Relaxed surfaces of PdNi2 (Immm)

Miller indices refer to the conventional cell with roughly a = 2.6 Å, b = 7.7 Å, c = 3.6 Å. A slab's termination, or an adsorbate's site, needn't be the most stable one. Unless it was free, the lattice is the bulk crystal's, which may come from another functional.

A (101) slab (8 Ni and 4 Pd atoms, net moment 7.3 μB), relaxed in RPBE:
12
Lattice="4.4959 0 0 -2.2479 3.9959 0 0 0 20.7296" pbc="T T F"
Pd 4.473 0 7.061
Ni 2.176 1.39 7.239
Ni -0.072 2.606 7.239
Pd 2.915 0 9.296
Ni 0.641 1.37 9.294
Ni 2.889 2.626 9.294
Pd 1.304 0 11.433
Ni 3.577 1.37 11.436
Ni 1.329 2.626 11.436
Ni 2.042 1.39 13.49
Ni -0.206 2.606 13.49
Pd 4.241 0 13.668

A (101) slab with H added as an adsorbate (1 H, 24 Ni and 12 Pd atoms, net moment 21.4 μB), relaxed in RPBE with the first 18 atoms held:
37
Lattice="-6.7438 3.9959 0 -6.7438 -3.9959 0 0 0 20.7296" pbc="T T F"
Pd -9.015 0 5.811
Pd -4.519 0 5.811
Pd -0.023 0 5.811
Ni -9.064 -2.606 5.989
Ni -4.568 -2.606 5.989
Ni -6.816 -1.39 5.989
Ni -6.816 1.39 5.989
Ni -9.064 2.606 5.989
Ni -4.568 2.606 5.989
Ni -6.103 -2.626 8.044
Ni -8.351 -1.37 8.044
Ni -3.855 -1.37 8.044
Pd -10.573 0 8.046
Pd -6.077 0 8.046
Pd -1.581 0 8.046
Ni -8.351 1.37 8.044
Ni -3.855 1.37 8.044
Ni -6.103 2.626 8.044
Ni -7.66 -2.621 10.179
Ni -9.911 -1.369 10.182
Ni -5.42 -1.367 10.186
Pd -12.181 0.002 10.179
Pd -7.693 0.002 10.183
Pd -3.19 0.008 10.184
Ni -9.914 1.375 10.191
Ni -5.417 1.373 10.179
Ni -7.665 2.627 10.182
Ni -4.706 -2.599 12.234
Ni -2.455 -1.382 12.237
Ni -6.947 1.4 12.236
Ni -4.712 2.604 12.236
Ni -6.954 -1.388 12.27
Ni -2.46 1.373 12.26
Pd -9.259 0.022 12.447
Pd -4.756 0.001 12.402
Pd -0.244 -0.011 12.41
H -8.403 -1.458 13.192

A (101) slab with H added as an adsorbate (1 H, 24 Ni and 12 Pd atoms, net moment 21.3 μB), relaxed in RPBE with the first 18 atoms held:
37
Lattice="-6.7438 3.9959 0 -6.7438 -3.9959 0 0 0 20.7296" pbc="T T F"
Pd -9.015 0 5.811
Pd -4.519 0 5.811
Pd -0.023 0 5.811
Ni -9.064 -2.606 5.989
Ni -4.568 -2.606 5.989
Ni -6.816 -1.39 5.989
Ni -6.816 1.39 5.989
Ni -9.064 2.606 5.989
Ni -4.568 2.606 5.989
Ni -6.103 -2.626 8.044
Ni -8.351 -1.37 8.044
Ni -3.855 -1.37 8.044
Pd -10.573 0 8.046
Pd -6.077 0 8.046
Pd -1.581 0 8.046
Ni -8.351 1.37 8.044
Ni -3.855 1.37 8.044
Ni -6.103 2.626 8.044
Ni -7.663 -2.626 10.182
Ni -9.911 -1.373 10.177
Ni -5.411 -1.373 10.179
Pd -12.181 0.002 10.184
Pd -7.686 -0.008 10.184
Pd -3.193 0.002 10.186
Ni -9.912 1.369 10.18
Ni -5.414 1.371 10.185
Ni -7.664 2.621 10.183
Ni -2.448 -1.401 12.234
Ni -6.952 1.389 12.236
Ni -2.453 1.4 12.233
Ni -4.702 2.605 12.235
Ni -4.716 -2.615 12.274
Ni -6.952 -1.381 12.273
Pd -9.255 -0.001 12.4
Pd -0.272 -0.016 12.407
Pd -4.733 0.015 12.458
H -5.537 -1.473 13.233

A (101) slab with H added as an adsorbate (1 H, 24 Ni and 12 Pd atoms, net moment 21.3 μB), relaxed in RPBE with the first 18 atoms held:
37
Lattice="-6.7438 3.9959 0 -6.7438 -3.9959 0 0 0 20.7296" pbc="T T F"
Pd -9.015 0 5.811
Pd -4.519 0 5.811
Pd -0.023 0 5.811
Ni -9.064 -2.606 5.989
Ni -4.568 -2.606 5.989
Ni -6.816 -1.39 5.989
Ni -6.816 1.39 5.989
Ni -9.064 2.606 5.989
Ni -4.568 2.606 5.989
Ni -6.103 -2.626 8.044
Ni -8.351 -1.37 8.044
Ni -3.855 -1.37 8.044
Pd -10.573 0 8.046
Pd -6.077 0 8.046
Pd -1.581 0 8.046
Ni -8.351 1.37 8.044
Ni -3.855 1.37 8.044
Ni -6.103 2.626 8.044
Ni -7.664 -2.623 10.186
Ni -9.912 -1.368 10.185
Ni -5.41 -1.374 10.187
Pd -12.191 0 10.174
Pd -7.683 0 10.179
Pd -3.189 0 10.178
Ni -9.912 1.368 10.185
Ni -5.41 1.374 10.187
Ni -7.664 2.623 10.186
Ni -6.945 -1.38 12.237
Ni -2.451 -1.387 12.233
Ni -6.945 1.38 12.237
Ni -2.451 1.387 12.233
Ni -4.695 -2.633 12.276
Ni -4.695 2.633 12.276
Pd -9.209 0 12.417
Pd -4.738 0 12.403
Pd -0.259 0 12.454
H -12.013 0 13.145
